Relaxed structures: BiOCl on PtO2

In the stack, the two sheets are strained by up to about 3% to share a cell.

The stack (Bi16Cl16O46Pt15), relaxed in r2SCAN+rVV10:
93
Lattice="11.065 0 0 -0.2195 11.0628 0 0 0 24.156" pbc="T T F"
O 6.403 0.233 6.966
O 3.422 0.977 6.963
O 0.466 1.715 6.978
O 8.571 2.444 6.966
O 5.59 3.197 6.959
O 2.636 3.925 6.982
O 10.74 4.656 6.97
O 7.766 5.41 6.963
O 4.805 6.136 6.982
O 1.846 6.868 6.972
O 9.94 7.614 6.964
O 6.971 8.35 6.979
O 4.015 9.083 6.971
O 1.042 9.824 6.964
O 9.14 10.565 6.975
Pt 5.132 1.478 7.933
Pt 7.301 3.69 7.932
Pt 9.473 5.9 7.942
Pt 0.58 8.11 7.945
Pt 2.747 10.324 7.943
Pt 8.099 0.738 7.956
Pt 2.168 2.211 7.959
Pt 10.268 2.95 7.958
Pt 4.338 4.425 7.963
Pt 1.373 5.161 7.959
Pt 6.509 6.639 7.96
Pt 3.543 7.375 7.959
Pt 8.678 8.85 7.951
Pt 5.712 9.589 7.958
Pt -0.219 11.061 7.95
O 1.704 0.489 8.926
O 9.804 1.236 8.942
O 6.828 1.985 8.909
O 3.875 2.704 8.933
O 0.906 3.451 8.944
O 8.993 4.19 8.918
O 6.049 4.921 8.933
O 3.074 5.665 8.945
O 0.104 6.401 8.93
O 8.221 7.137 8.927
O 5.243 7.876 8.944
O 2.279 8.618 8.93
O 10.387 9.344 8.919
O 7.415 10.087 8.943
O 4.447 10.838 8.92
Cl 7.213 1.535 11.911
Cl 1.666 1.57 11.889
Cl 4.379 4.319 11.873
Cl 9.932 4.321 11.892
Cl 1.56 7.083 11.87
Cl 7.071 7.082 11.886
Cl 4.263 9.829 11.889
Cl 9.781 9.865 11.901
Bi 4.43 1.555 13.246
Bi 9.964 1.551 13.243
Bi 1.609 4.317 13.239
Bi 7.14 4.321 13.246
Bi 4.323 7.085 13.239
Bi 9.858 7.081 13.245
Bi 1.505 9.847 13.245
Bi 7.036 9.851 13.242
O 0.311 0.17 14.481
O 3.075 0.17 14.5
O 5.84 0.17 14.481
O 8.608 0.17 14.506
O 0.256 2.938 14.505
O 3.024 2.935 14.479
O 5.786 2.937 14.501
O 8.554 2.938 14.481
O 0.199 5.705 14.48
O 2.966 5.702 14.505
O 5.734 5.699 14.479
O 8.498 5.702 14.5
O 0.145 8.467 14.5
O 2.908 8.469 14.48
O 5.675 8.466 14.505
O 8.444 8.466 14.48
Bi 1.665 1.553 15.738
Bi 7.199 1.553 15.738
Bi 4.376 4.32 15.739
Bi 9.91 4.317 15.738
Bi 1.558 7.082 15.739
Bi 7.089 7.086 15.739
Bi 4.27 9.849 15.739
Bi 9.8 9.85 15.738
Cl 4.432 1.553 17.106
Cl 9.964 1.554 17.106
Cl 1.611 4.319 17.106
Cl 7.143 4.319 17.106
Cl 4.322 7.085 17.106
Cl 9.854 7.085 17.105
Cl 1.501 9.851 17.105
Cl 7.033 9.851 17.106
